Relaxed structures from a DFT study of these cases:
- an In vacancy with added H near the interface of amorphous HfO2 on amorphous In2O3
- an In vacancy near the interface of amorphous HfO2 on amorphous In2O3

They can include metastable forms and reference structures, such as a clean host or a free molecule. Learned potentials proposed many of the starting structures, and made any amorphous part.

A periodic cell (HHf40In51O158, charge +4), relaxed in r2SCAN:
250
Lattice="11 0 0 0 11 0 0 0 26.2338" pbc="T T T"
O 9.529 7.105 0.163
Hf 7.71 8.144 0.183
Hf 5.751 5.369 0.327
O 5.811 9.395 0.317
O 10.987 4.553 0.444
In 1.862 5.608 0.428
O 4.027 6.287 0.483
O 1.004 0.886 0.564
In 9.768 0.203 0.668
O 7.694 0.958 0.739
O 2.741 3.639 0.986
O 2.695 9.792 1.02
In 4.014 8.245 1.136
In 0.759 2.904 1.425
In 5.801 0.278 1.487
O 8.639 9.353 1.597
O 3.895 1.273 1.668
O 6.877 6.999 1.728
In 10.784 8.253 1.8
In 7.896 2.867 1.905
O 1.651 7.213 1.88
O 9.844 1.955 1.986
O 5.754 4.421 2.09
In 2.158 0.166 2.45
In 4.264 3.03 2.784
O 6.279 1.942 2.879
O 1.092 4.725 2.955
O 0.279 10.112 2.97
O 4.298 7.6 3.118
In 7.376 8.804 3.193
O 1.435 1.966 3.272
O 8.37 4.379 3.266
O 5.794 10.168 3.363
In 6.695 5.667 3.474
O 10.01 7.322 3.548
In 2.52 6.379 3.577
In 10.234 5.248 3.731
In 10.39 1.408 3.915
O 3.637 4.534 4.189
O 2.768 10.505 4.475
O 7.059 7.31 4.626
In 6.275 0.872 4.713
In 1.692 3.556 4.699
O 4.285 1.995 4.767
O 10.468 3.343 4.837
In 4.29 8.937 4.76
O 8.468 9.612 4.757
O 8.437 1.387 4.897
In 0.901 9.476 4.894
O 2.272 7.905 5.054
O 6.639 4.757 5.487
In 9.078 7.693 5.501
O 0.096 0.467 5.603
O 1.35 5.471 5.588
In 8.41 3.431 5.706
O 9.345 5.612 5.761
In 4.988 3.563 5.944
O 5.089 10.618 6.085
In 3.112 0.755 6.163
O 4.617 7.463 6.223
In 9.183 10.743 6.233
O 6.526 2.141 6.536
O 1.975 2.557 6.529
O 10.581 8.934 6.456
In 2.861 6.427 6.716
In 6.369 6.558 6.727
In 10.895 5.12 7.077
O 7.818 7.998 7.245
O 4.319 4.862 7.378
In 0.336 1.621 7.539
O 9.768 3.319 7.512
O 1.716 10.853 7.711
In 5.737 0.466 7.896
O 9.595 0.515 8.057
O 4.009 1.666 8.074
O 1.687 4.949 8.236
O 2.192 7.702 8.217
O 10.676 6.809 8.392
In 0.58 9.066 8.364
In 3.056 3.466 8.538
O 7.61 5.401 8.501
O 5.484 7.199 8.919
In 8.76 7.268 8.892
O 4.497 10.214 9.128
In 8.765 3.683 9.334
H 6.124 7.844 9.277
O 1.4 2.159 9.399
In 3.736 8.37 9.383
O 6.878 1.013 9.488
In 2.78 0.421 9.58
O 9.8 9.187 9.623
In 8.76 0.162 9.932
In 6.005 5.309 9.855
In 1.095 6.017 9.876
O 4.396 3.985 10.165
O 1.852 9.611 10.248
O 10.335 4.692 10.259
O 6.915 9.106 10.44
O 9.425 2.039 10.671
In 5.544 2.16 10.809
O 7.173 3.716 10.758
O 2.993 7.01 10.85
O 7.907 7.534 10.853
In 0.335 2.946 11.085
O 3.651 1.391 11.257
O 6.105 9.377 11.384
O 0.312 7.149 11.457
O 1.682 4.628 11.562
O 5.643 6.092 11.744
In 9.697 8.476 11.674
In 3.683 5.284 11.957
In 1.908 8.473 11.984
O 8.867 10.419 11.957
O 6.678 1.436 12.365
In 8.222 2.874 12.445
O 0.858 1.595 12.751
In 10.938 5.575 12.812
O 10.114 3.74 12.92
In 7.173 6.767 12.864
In 2.922 2.231 13.041
O 4.437 3.651 13.149
O 0.221 9.15 13.186
In 7.103 10.615 13.156
O 9.192 7.058 13.287
O 3.227 9.017 13.464
In 10.282 10.985 13.467
O 6.228 8.699 13.798
O 3.489 6.207 13.931
O 9.153 1.646 13.994
O 1.546 3.886 14.19
O 7.191 3.633 14.269
O 3.612 0.948 14.538
Hf 0.072 2.645 14.599
O 6.08 6.251 14.613
O 8.912 9.58 14.59
O 0.513 6.385 14.668
Hf 4.332 7.913 14.728
In 2.2 10.403 14.738
Hf 5.32 4.221 14.884
O 6.868 0.415 15.097
Hf 10.325 8.058 15.115
O 0.477 0.553 15.158
O 6.417 8.637 15.288
Hf 2.214 5.455 15.424
Hf 7.914 2.235 15.634
O 9.651 3.611 15.691
O 1.135 8.836 15.658
O 3.512 3.897 15.897
O 3.831 9.657 16.043
O 8.978 6.451 16.095
Hf 4.858 0.631 16.187
O 5.832 2.583 16.235
O 3.303 7.111 16.29
Hf 7.043 6.78 16.459
Hf 8.056 10.1 16.452
O 9.15 0.817 16.587
O 0.892 2.502 16.573
O 5.664 5.263 16.754
O 9.774 8.957 16.902
Hf 9.325 4.745 17.287
O 1.655 5.061 17.325
Hf 2.268 8.562 17.349
Hf 0.085 0.879 17.427
O 7.15 8.46 17.446
O 6.255 10.888 17.448
O 3.519 1.115 17.55
O 8.006 3.216 17.504
Hf 2.536 3.161 17.648
O 0.717 7.459 18.043
O 1.257 10.321 17.964
Hf 6.225 3.945 18.084
O 7.602 5.652 18.227
O 4.381 3.347 18.553
O 10.557 4.488 18.767
O 8.495 10.229 18.76
O 1.455 1.705 18.94
Hf 10.147 8.665 18.939
O 10.017 1.607 19.024
O 3.17 9.098 19.125
Hf 6.505 9.744 19.086
Hf 1.196 5.84 19.314
Hf 2.873 0.184 19.406
O 5.793 7.932 19.447
O 3.122 6.316 19.509
O 2.105 3.927 19.602
O 8.944 7.369 19.771
O 4.924 10.805 19.877
Hf 0.181 2.972 20.136
O 6.077 4.51 20.081
Hf 7.094 6.469 20.22
O 10.496 10.045 20.342
Hf 8.909 0.596 20.419
Hf 4.061 3.682 20.525
O 0.401 7.546 20.508
Hf 3.986 7.702 20.491
O 7.174 1.843 20.557
O 3.606 1.724 20.806
O 7.168 10.288 21.019
O 0.26 4.967 21.133
O 8.424 5.175 21.198
O 1.925 10.776 21.214
O 9.55 2.506 21.336
Hf 5.606 0.814 21.534
O 5.419 6.668 21.482
Hf 7.438 3.532 21.805
Hf 9.86 6.574 21.81
Hf 0.835 9.149 21.757
O 1.059 2.513 21.979
O 3.164 4.747 21.952
O 7.765 7.598 21.968
O 2.73 8.117 21.997
O 5.352 2.878 22.126
O 9.259 0.18 22.388
O 9.978 8.562 22.601
O 4.246 10.944 22.729
Hf 2.474 1.122 22.818
Hf 8.022 9.584 22.87
Hf 1.286 4.482 22.976
O 6.439 4.831 23.148
O 0.664 6.53 23.086
Hf 10.198 1.829 23.3
Hf 6.408 6.849 23.353
O 6.756 0.365 23.516
O 8.177 2.808 23.495
Hf 4.415 4.429 23.597
O 6.132 8.881 23.611
O 0.799 0.641 23.826
O 3.001 2.853 23.802
O 9.241 6.293 23.826
O 1.141 9.087 23.808
O 4.492 6.48 23.887
O 10.729 3.712 23.988
Hf 2.586 7.347 23.962
O 2.47 5.244 24.476
Hf 5.001 10.323 24.546
Hf 10.458 7.898 24.642
O 3.141 0.483 24.843
O 8.568 9.03 24.766
O 9.326 1.165 25.049
O 3.492 8.913 24.961
Hf 7.394 1.784 25.05
In 9.427 4.846 25.353
O 6.845 6.594 25.371
O 5.043 3.851 25.452
O 1.236 7.308 25.53
Hf 1.691 10.229 25.502
O 5.491 1.077 25.639
In 3.606 2.245 25.899
O 7.777 3.733 26.164
O 10.846 9.497 26.2

A periodic cell (HHf40In51O158, charge +2), relaxed in r2SCAN:
250
Lattice="11 0 0 0 11 0 0 0 26.2338" pbc="T T T"
O 9.553 7.068 0.157
Hf 7.724 8.106 0.174
Hf 5.823 5.311 0.329
O 5.828 9.359 0.339
In 1.899 5.566 0.364
O 0.033 4.502 0.457
O 4.081 6.219 0.459
In 9.787 0.181 0.639
O 1.02 0.84 0.591
O 7.706 0.93 0.736
O 2.77 3.591 1.002
O 2.703 9.731 1.028
In 4.031 8.183 1.096
In 5.825 0.225 1.506
In 0.787 2.863 1.485
O 8.657 9.305 1.598
O 3.911 1.202 1.686
O 6.917 6.906 1.683
O 1.69 7.127 1.842
In 10.821 8.183 1.802
In 7.933 2.819 1.923
O 9.867 1.879 2.01
O 5.768 4.367 2.102
In 2.193 0.09 2.486
In 4.274 2.967 2.777
O 6.304 1.888 2.884
O 1.142 4.641 3.009
O 0.338 10.027 3.014
O 4.335 7.548 3.077
In 7.449 8.778 3.221
O 1.462 1.878 3.307
O 8.432 4.338 3.256
O 5.836 10.108 3.411
In 6.759 5.626 3.452
In 2.583 6.286 3.522
O 10.099 7.226 3.559
In 10.304 5.162 3.83
In 10.407 1.256 3.932
O 3.641 4.457 4.189
O 7.149 7.263 4.599
O 2.828 10.404 4.552
In 6.279 0.825 4.725
O 8.663 9.509 4.716
O 4.295 1.917 4.771
O 10.472 3.202 4.802
In 1.687 3.461 4.773
In 4.331 8.83 4.77
O 8.447 1.253 4.918
In 0.953 9.371 4.94
O 2.295 7.761 5.005
O 6.68 4.709 5.425
In 9.163 7.578 5.512
O 0.129 0.364 5.653
In 8.445 3.348 5.699
O 1.282 5.327 5.713
In 4.986 3.572 5.846
O 9.415 5.504 5.841
O 4.684 7.283 6.115
O 5.174 10.616 6.214
In 3.186 0.668 6.256
In 9.212 10.611 6.281
O 6.556 2.189 6.462
O 10.647 8.827 6.502
O 2.023 2.455 6.586
In 2.858 6.338 6.715
In 6.436 6.443 6.751
O 7.911 7.882 7.221
O 4.285 4.767 7.313
In 10.887 5.004 7.311
O 9.734 3.163 7.477
In 0.337 1.521 7.568
O 1.773 10.78 7.808
In 5.955 0.67 7.906
O 2.382 7.875 8.009
O 9.557 0.428 8.093
O 4.039 1.528 8.215
O 1.792 4.995 8.348
O 7.586 5.311 8.425
In 0.63 8.947 8.423
O 10.774 6.793 8.54
In 3.117 3.438 8.601
In 8.792 7.226 8.941
O 5.535 7.293 8.895
H 6.156 8.049 8.941
O 6.924 9.878 9.157
In 8.567 3.373 9.281
O 7.02 1.656 9.371
O 1.384 2.088 9.392
O 4.681 10.089 9.423
In 3.698 8.185 9.504
In 2.731 0.422 9.689
O 9.886 9.142 9.701
O 10.345 4.411 9.904
In 8.635 0.084 9.957
In 6.219 5.483 9.994
O 4.54 4.086 10.104
In 0.998 5.768 10.096
O 5.904 10.013 10.181
O 2.005 9.499 10.313
O 9.396 1.887 10.769
In 5.536 2.349 10.904
O 7.25 3.872 10.925
O 2.828 6.89 10.892
O 8.049 7.171 10.88
In 0.267 2.865 11.068
O 3.67 1.416 11.264
O 1.889 4.248 11.454
O 5.522 6.228 11.745
O 0.25 6.931 11.679
In 9.631 8.372 11.686
In 3.71 5.238 11.944
O 8.67 10.283 11.973
In 1.812 8.372 12.095
O 6.691 1.359 12.295
In 8.184 2.866 12.482
O 0.817 1.598 12.784
O 10.099 3.756 12.818
In 7.051 7.076 12.806
In 2.85 2.354 12.983
O 4.516 3.603 13.084
In 10.573 5.64 13.22
O 5.892 8.807 13.21
O 0.103 9.185 13.16
In 6.925 10.559 13.229
In 10.125 10.998 13.435
O 9.108 7.188 13.479
O 3.117 8.998 13.523
O 9.114 1.706 14.017
O 3.755 6.068 14.04
O 7.12 3.693 14.242
O 1.43 4.02 14.214
O 3.521 1.088 14.547
Hf 0.04 2.662 14.609
O 6.259 6.377 14.636
Hf 4.54 8.086 14.734
O 8.761 9.626 14.664
In 2.158 10.494 14.69
Hf 5.279 4.44 14.82
O 0.52 6.536 14.797
O 6.762 0.503 15.138
O 0.365 0.564 15.134
Hf 10.278 8.21 15.203
Hf 2.26 5.559 15.436
Hf 7.828 2.344 15.634
O 9.629 3.775 15.611
O 1.111 8.931 15.623
O 3.488 3.955 15.877
O 6.163 8.632 15.895
O 3.775 9.815 16.006
Hf 4.805 0.694 16.172
O 9.041 6.662 16.228
O 3.275 7.236 16.237
O 5.805 2.695 16.277
Hf 7.971 10.207 16.512
O 9.036 0.951 16.581
O 0.823 2.493 16.568
Hf 7.014 6.976 16.569
O 5.632 5.411 16.747
O 9.958 9.473 16.909
Hf 9.317 4.852 17.264
O 1.645 5.124 17.322
Hf 2.205 8.612 17.292
Hf 0 0.825 17.386
O 7.992 3.336 17.469
O 6.155 10.849 17.498
O 3.561 1.234 17.604
Hf 2.487 3.201 17.625
O 7.791 8.483 17.784
O 1.414 10.465 17.859
Hf 6.175 4.04 18.021
O 0.584 7.557 18.025
O 7.584 5.695 18.267
O 4.32 3.498 18.528
O 10.532 4.526 18.751
Hf 9.889 8.689 18.832
O 8.41 10.486 18.807
O 1.422 1.742 18.928
O 10.005 1.635 19.031
O 3.11 9.115 19.092
Hf 6.509 9.751 19.122
Hf 2.842 0.211 19.346
Hf 1.147 5.897 19.296
O 5.782 7.886 19.262
O 3.077 6.346 19.505
O 2.061 3.964 19.6
O 8.976 7.285 19.892
O 4.877 10.731 19.934
Hf 0.167 2.997 20.108
O 6.055 4.512 20.09
Hf 7.081 6.46 20.214
O 10.444 9.99 20.241
Hf 8.892 0.66 20.433
Hf 3.967 7.761 20.409
Hf 4.032 3.701 20.503
O 0.423 7.504 20.535
O 7.144 1.839 20.587
O 3.618 1.739 20.771
O 0.228 4.964 21.141
O 7.133 10.278 21.065
O 8.388 5.17 21.229
O 1.878 10.808 21.186
O 9.532 2.538 21.351
O 5.415 6.774 21.438
Hf 5.566 0.813 21.528
Hf 0.808 9.145 21.683
Hf 7.403 3.538 21.813
Hf 9.855 6.564 21.789
O 1.044 2.515 21.973
O 3.151 4.751 21.954
O 7.754 7.616 22.001
O 2.738 8.151 21.955
O 5.323 2.882 22.145
O 9.283 0.171 22.39
O 9.984 8.56 22.589
O 4.227 10.954 22.749
Hf 2.437 1.111 22.81
Hf 8.033 9.58 22.875
Hf 1.274 4.479 22.958
O 6.403 4.855 23.124
O 0.688 6.528 23.085
Hf 10.188 1.843 23.298
Hf 6.364 6.871 23.333
O 6.753 0.373 23.545
O 8.152 2.821 23.511
Hf 4.401 4.409 23.594
O 6.141 8.893 23.65
O 0.785 0.662 23.848
O 2.992 2.831 23.802
O 9.281 6.284 23.84
O 4.457 6.48 23.84
O 1.146 9.101 23.772
Hf 2.577 7.353 23.903
O 10.729 3.715 23.998
O 2.467 5.228 24.471
Hf 4.997 10.325 24.55
Hf 10.476 7.886 24.616
O 8.592 9.021 24.776
O 3.129 0.463 24.861
O 3.5 8.897 24.952
O 9.319 1.174 25.05
Hf 7.382 1.776 25.052
O 6.842 6.582 25.34
O 5.074 3.807 25.433
In 9.459 4.854 25.385
O 1.261 7.322 25.513
Hf 1.702 10.186 25.509
O 5.489 1.052 25.671
In 3.613 2.215 25.898
O 7.786 3.748 26.199
O 10.858 9.464 26.215

A periodic cell (HHf40In51O158, charge +1, net moment 1 μB), relaxed in r2SCAN:
250
Lattice="11 0 0 0 11 0 0 0 26.2338" pbc="T T T"
O 9.551 7.12 0.177
Hf 7.72 8.135 0.2
O 5.83 9.394 0.315
O 0.016 4.567 0.421
Hf 5.793 5.371 0.367
In 1.877 5.636 0.392
O 4.061 6.29 0.493
In 9.817 0.237 0.646
O 1.037 0.887 0.579
O 7.733 0.945 0.737
O 2.738 3.668 0.967
O 2.721 9.785 1.019
In 4.058 8.253 1.138
In 5.839 0.269 1.503
In 0.788 2.95 1.467
O 8.636 9.31 1.649
O 3.927 1.28 1.694
O 6.881 6.929 1.71
In 10.765 8.244 1.825
In 7.941 2.854 1.945
O 1.635 7.207 1.876
O 9.891 1.962 1.968
O 5.773 4.367 2.107
In 2.19 0.149 2.461
O 6.338 1.891 2.904
In 4.315 2.985 2.879
O 1.071 4.737 2.978
O 0.28 10.109 2.984
O 4.317 7.598 3.107
In 7.411 8.721 3.25
O 1.5 1.961 3.274
O 8.42 4.383 3.288
O 5.823 10.103 3.327
In 6.683 5.571 3.533
In 2.567 6.343 3.532
O 9.999 7.377 3.638
In 10.473 1.353 3.89
In 10.278 5.289 3.87
O 3.595 4.525 4.15
O 2.778 10.444 4.473
O 7.086 7.207 4.634
In 6.366 0.73 4.708
In 1.699 3.564 4.74
O 8.521 1.317 4.79
O 4.364 1.954 4.799
O 10.494 3.29 4.775
In 4.31 8.875 4.806
In 0.907 9.395 4.903
O 2.279 7.827 5.028
O 8.194 9.579 4.986
O 6.647 4.581 5.501
O 0.132 0.392 5.593
In 8.474 3.359 5.64
In 9.01 7.635 5.629
O 1.266 5.415 5.697
O 9.393 5.552 5.867
O 5.091 10.559 6.095
In 3.137 0.715 6.158
In 5.088 3.315 6.199
O 4.656 7.345 6.179
In 9.216 10.743 6.243
O 6.701 1.937 6.508
O 1.964 2.485 6.503
O 10.563 8.889 6.464
In 2.862 6.375 6.734
In 6.301 6.318 6.864
In 10.892 5.014 7.299
O 7.78 7.787 7.342
O 9.755 3.143 7.422
O 4.408 4.854 7.355
In 0.369 1.552 7.548
O 1.742 10.818 7.718
In 5.797 0.438 7.922
O 4.174 1.841 7.882
O 9.655 0.393 8.114
O 2.327 7.815 8.133
O 1.835 5.015 8.284
In 0.603 8.982 8.393
O 7.606 5.23 8.473
O 10.767 6.819 8.495
In 3.145 3.507 8.701
O 5.546 7.223 8.986
In 8.794 7.163 8.996
H 6.204 7.948 9.045
O 4.437 10.273 9.026
In 8.676 3.368 9.242
O 7.017 1.331 9.343
O 1.48 2.115 9.372
In 3.792 8.371 9.455
In 2.749 0.379 9.588
O 9.886 9.105 9.725
O 10.452 4.431 9.794
O 7.051 9.502 9.778
In 8.714 0.035 9.981
In 1.101 5.894 10.014
In 6.278 5.447 10.079
O 4.595 4.058 10.157
O 1.922 9.554 10.306
O 9.466 1.893 10.717
In 5.632 2.241 10.75
O 7.293 3.723 10.815
O 6.233 9.496 10.821
O 2.988 6.99 10.895
In 0.34 2.925 11.048
O 8.169 7.025 10.971
O 3.756 1.389 11.138
O 1.916 4.381 11.374
O 0.347 6.956 11.662
In 9.699 8.353 11.727
O 5.682 6.024 11.922
In 3.744 5.278 11.973
O 8.726 10.272 12.044
In 1.883 8.425 12.065
O 6.684 1.392 12.308
In 8.226 2.855 12.454
O 0.97 1.728 12.781
O 10.117 3.783 12.758
In 3.008 2.216 12.902
In 7.173 7.018 12.906
In 6.819 10.523 13.06
O 4.459 3.627 13.15
In 10.776 5.622 13.214
O 0.177 9.205 13.184
O 5.958 8.71 13.348
O 9.242 7.149 13.526
O 3.169 9.005 13.54
In 10.046 10.902 13.591
O 9.177 1.724 13.992
O 3.833 6.095 14.108
O 7.135 3.659 14.209
O 1.342 4.187 14.223
O 3.604 1.006 14.503
Hf 0.089 2.681 14.563
O 6.394 6.314 14.725
O 8.793 9.515 14.736
In 2.167 10.472 14.681
Hf 5.313 4.432 14.83
O 0.601 6.595 14.836
Hf 4.552 8.085 14.793
O 6.798 0.453 15.089
O 0.403 0.577 15.11
Hf 10.32 8.151 15.28
Hf 2.303 5.578 15.483
Hf 7.844 2.323 15.599
O 9.645 3.752 15.601
O 1.129 8.964 15.678
O 3.482 3.935 15.883
O 6.126 8.587 16.015
O 3.773 9.813 16.041
Hf 4.839 0.681 16.165
O 5.818 2.681 16.253
O 9.087 6.647 16.296
O 3.291 7.242 16.306
O 9.059 0.941 16.55
O 0.859 2.487 16.54
Hf 7.993 10.198 16.52
Hf 7.026 6.95 16.629
O 5.615 5.393 16.796
O 10.005 9.536 16.967
Hf 9.338 4.815 17.258
O 1.659 5.124 17.347
Hf 2.232 8.636 17.325
Hf 0.017 0.821 17.378
O 7.994 3.313 17.446
O 6.182 10.859 17.492
O 3.576 1.231 17.586
Hf 2.504 3.199 17.626
O 7.847 8.487 17.811
O 1.432 10.483 17.907
Hf 6.19 4.018 18.04
O 0.593 7.566 18.033
O 7.604 5.663 18.298
O 4.337 3.47 18.548
O 10.548 4.52 18.756
O 8.402 10.519 18.818
O 1.443 1.765 18.926
Hf 9.909 8.7 18.852
O 10.027 1.639 19.023
O 3.144 9.14 19.124
Hf 6.52 9.767 19.128
Hf 1.154 5.907 19.306
O 5.806 7.894 19.274
Hf 2.863 0.236 19.356
O 3.082 6.369 19.511
O 2.079 3.98 19.616
O 8.988 7.286 19.912
O 4.904 10.78 19.926
Hf 0.187 3.007 20.11
O 6.058 4.522 20.105
Hf 7.094 6.468 20.229
O 10.439 10.012 20.263
Hf 8.904 0.679 20.435
Hf 3.981 7.767 20.427
Hf 4.039 3.718 20.518
O 0.429 7.535 20.54
O 7.155 1.864 20.595
O 3.62 1.759 20.796
O 0.241 4.989 21.143
O 7.138 10.295 21.073
O 1.884 10.832 21.193
O 9.549 2.552 21.345
O 8.397 5.184 21.255
Hf 5.582 0.834 21.543
O 5.428 6.786 21.455
Hf 0.814 9.173 21.693
Hf 7.403 3.557 21.828
Hf 9.864 6.588 21.801
O 1.057 2.539 21.978
O 3.165 4.788 21.96
O 7.761 7.637 22.011
O 2.743 8.168 21.962
O 5.331 2.899 22.163
O 9.286 0.196 22.398
O 9.985 8.586 22.603
Hf 2.458 1.145 22.816
O 4.234 10.973 22.751
Hf 8.035 9.604 22.883
Hf 1.286 4.508 22.967
O 6.407 4.878 23.138
O 0.683 6.553 23.097
Hf 10.203 1.865 23.294
Hf 6.381 6.895 23.353
O 6.759 0.4 23.546
O 8.169 2.847 23.517
Hf 4.403 4.447 23.613
O 6.139 8.92 23.644
O 0.801 0.686 23.848
O 2.989 2.874 23.806
O 1.145 9.129 23.774
O 9.268 6.318 23.854
O 4.471 6.517 23.86
Hf 2.583 7.387 23.915
O 10.731 3.741 23.984
O 2.471 5.274 24.475
Hf 10.472 7.921 24.634
Hf 5.007 10.357 24.56
O 8.578 9.044 24.788
O 3.145 0.51 24.868
O 3.499 8.943 24.94
O 9.339 1.202 25.046
Hf 7.403 1.805 25.068
In 9.438 4.864 25.364
O 6.846 6.603 25.363
O 5.063 3.868 25.456
O 1.266 7.372 25.521
Hf 1.709 10.226 25.501
O 5.505 1.095 25.675
In 3.615 2.265 25.927
O 7.793 3.748 26.2
O 10.855 9.514 26.211

A periodic cell (HHf40In51O158, charge +2), relaxed in r2SCAN:
250
Lattice="11 0 0 0 11 0 0 0 26.2338" pbc="T T T"
O 9.567 7.079 0.169
Hf 7.737 8.118 0.186
Hf 5.838 5.321 0.341
O 5.842 9.368 0.35
In 1.913 5.578 0.375
O 0.048 4.513 0.47
O 4.095 6.23 0.472
In 9.802 0.192 0.649
O 1.035 0.85 0.602
O 7.721 0.94 0.747
O 2.784 3.602 1.014
O 2.718 9.74 1.039
In 4.047 8.194 1.109
In 5.841 0.235 1.517
In 0.802 2.874 1.497
O 8.672 9.313 1.611
O 3.926 1.212 1.697
O 6.932 6.916 1.697
In 10.833 8.193 1.814
In 7.95 2.829 1.935
O 1.703 7.139 1.855
O 9.883 1.889 2.019
O 5.782 4.377 2.114
In 2.209 0.099 2.497
In 4.288 2.976 2.789
O 6.32 1.899 2.894
O 1.158 4.652 3.022
O 0.352 10.037 3.026
O 4.351 7.557 3.089
In 7.463 8.783 3.233
O 1.48 1.888 3.318
O 8.448 4.347 3.269
O 5.852 10.115 3.419
In 6.774 5.632 3.465
In 2.601 6.294 3.531
O 10.114 7.237 3.574
In 10.322 5.173 3.847
In 10.425 1.261 3.94
O 3.656 4.464 4.203
O 7.162 7.269 4.613
O 2.843 10.408 4.561
In 6.297 0.83 4.732
O 8.67 9.514 4.733
O 4.311 1.922 4.78
O 10.488 3.209 4.808
In 1.701 3.47 4.786
In 4.348 8.835 4.785
O 8.466 1.259 4.924
O 2.311 7.765 5.016
In 0.968 9.375 4.95
O 6.696 4.713 5.438
In 9.175 7.584 5.527
O 0.146 0.37 5.662
In 8.462 3.354 5.704
O 1.292 5.332 5.73
In 5.003 3.574 5.859
O 9.431 5.51 5.857
O 4.699 7.288 6.131
O 5.188 10.616 6.218
In 3.202 0.674 6.262
In 9.229 10.621 6.29
O 6.573 2.188 6.47
O 10.662 8.834 6.512
O 2.04 2.462 6.597
In 2.873 6.342 6.726
In 6.45 6.444 6.767
O 7.924 7.886 7.237
O 4.303 4.772 7.324
In 10.9 5.007 7.333
O 9.748 3.161 7.48
In 0.355 1.526 7.578
O 1.791 10.784 7.814
In 5.972 0.666 7.91
O 2.397 7.882 8.018
O 9.58 0.427 8.106
O 4.059 1.535 8.22
O 1.813 5.005 8.362
O 7.602 5.316 8.437
In 0.644 8.952 8.433
In 3.135 3.444 8.613
O 10.792 6.803 8.556
O 5.551 7.296 8.914
In 8.808 7.232 8.956
H 6.172 8.052 8.959
O 6.945 9.875 9.169
In 8.585 3.372 9.285
O 7.042 1.652 9.373
O 1.404 2.092 9.403
O 4.703 10.094 9.42
In 3.714 8.192 9.511
In 2.75 0.424 9.689
O 9.905 9.146 9.719
O 10.37 4.412 9.89
In 8.657 0.083 9.969
In 6.239 5.489 10.01
O 4.559 4.089 10.116
In 1.018 5.775 10.111
O 5.921 10.012 10.187
O 2.025 9.505 10.322
O 9.415 1.89 10.777
In 5.562 2.347 10.893
O 7.269 3.869 10.925
O 2.85 6.897 10.906
O 8.067 7.173 10.896
In 0.281 2.874 11.075
O 3.701 1.409 11.261
O 1.91 4.25 11.463
O 0.273 6.932 11.7
In 9.65 8.372 11.704
O 5.549 6.217 11.771
In 3.727 5.245 11.959
O 8.683 10.285 11.987
In 1.83 8.381 12.107
O 6.705 1.367 12.302
In 8.197 2.875 12.491
O 0.845 1.621 12.798
O 10.107 3.768 12.815
In 7.074 7.08 12.826
In 2.878 2.343 12.972
O 4.519 3.611 13.103
O 5.908 8.811 13.221
O 0.121 9.198 13.17
In 6.933 10.567 13.237
In 10.613 5.639 13.252
In 10.129 0.002 13.457
O 9.132 7.191 13.496
O 3.132 9.01 13.535
O 9.13 1.719 14.025
O 3.77 6.082 14.056
O 7.129 3.702 14.249
O 1.404 4.076 14.23
O 3.537 1.096 14.553
Hf 0.053 2.677 14.615
O 6.276 6.387 14.655
Hf 4.554 8.098 14.747
O 8.772 9.635 14.677
In 2.169 10.506 14.7
Hf 5.289 4.451 14.833
O 0.536 6.566 14.826
O 6.774 0.514 15.147
O 0.377 0.577 15.142
Hf 10.29 8.221 15.221
Hf 2.274 5.577 15.456
Hf 7.839 2.357 15.643
O 9.636 3.787 15.619
O 1.122 8.953 15.639
O 3.491 3.963 15.884
O 6.176 8.645 15.908
O 3.787 9.83 16.018
Hf 4.817 0.706 16.183
O 9.051 6.675 16.246
O 5.815 2.709 16.286
O 3.29 7.254 16.253
Hf 7.981 10.22 16.524
O 9.046 0.964 16.59
O 0.835 2.507 16.574
Hf 7.023 6.987 16.585
O 5.639 5.422 16.761
O 9.969 9.489 16.923
Hf 9.327 4.863 17.275
O 1.661 5.139 17.339
Hf 2.217 8.628 17.305
Hf 0.011 0.839 17.395
O 8.003 3.347 17.479
O 6.167 10.864 17.509
O 3.572 1.247 17.614
Hf 2.498 3.213 17.636
O 7.803 8.496 17.798
O 1.424 10.48 17.874
Hf 6.186 4.051 18.034
O 0.596 7.571 18.038
O 7.594 5.705 18.281
O 4.33 3.51 18.539
O 10.544 4.538 18.761
Hf 9.901 8.702 18.844
O 8.42 10.501 18.818
O 1.433 1.757 18.937
O 10.017 1.647 19.041
O 3.122 9.13 19.105
Hf 6.52 9.764 19.134
Hf 1.159 5.91 19.309
O 5.794 7.899 19.273
Hf 2.853 0.226 19.358
O 3.089 6.359 19.52
O 2.072 3.977 19.614
O 8.987 7.297 19.904
O 4.889 10.746 19.944
Hf 0.178 3.01 20.119
O 6.065 4.524 20.102
Hf 7.092 6.473 20.226
O 10.454 10.003 20.255
Hf 8.904 0.673 20.444
Hf 3.979 7.774 20.421
Hf 4.043 3.715 20.515
O 0.434 7.518 20.547
O 7.156 1.852 20.599
O 3.629 1.752 20.783
O 7.144 10.29 21.077
O 0.239 4.977 21.153
O 8.4 5.182 21.24
O 1.889 10.821 21.197
O 9.544 2.551 21.362
Hf 5.578 0.826 21.54
O 5.427 6.789 21.451
Hf 0.82 9.158 21.695
Hf 7.415 3.55 21.825
Hf 9.867 6.577 21.801
O 1.055 2.528 21.985
O 3.163 4.764 21.967
O 7.766 7.627 22.014
O 2.75 8.164 21.966
O 5.335 2.894 22.157
O 9.295 0.184 22.402
O 9.996 8.573 22.602
Hf 2.449 1.124 22.822
O 4.239 10.965 22.76
Hf 8.046 9.592 22.887
Hf 1.285 4.491 22.969
O 6.415 4.868 23.135
O 0.701 6.54 23.097
Hf 10.2 1.856 23.308
Hf 6.377 6.883 23.346
O 8.165 2.833 23.523
O 6.765 0.385 23.556
Hf 4.413 4.421 23.606
O 6.154 8.905 23.662
O 3.005 2.843 23.814
O 1.158 9.113 23.784
O 0.797 0.674 23.859
O 9.293 6.296 23.852
O 4.47 6.492 23.852
Hf 2.589 7.365 23.914
O 10.742 3.727 24.01
O 2.48 5.24 24.483
Hf 10.488 7.898 24.628
Hf 5.01 10.337 24.56
O 8.605 9.034 24.788
O 3.141 0.475 24.872
O 3.513 8.909 24.962
O 9.332 1.187 25.061
Hf 7.395 1.788 25.063
O 5.088 3.818 25.444
In 9.472 4.866 25.398
O 6.855 6.593 25.353
O 1.275 7.334 25.525
Hf 1.716 10.196 25.521
O 5.502 1.062 25.682
In 3.626 2.226 25.91
O 7.8 3.76 26.212
O 10.872 9.475 26.227
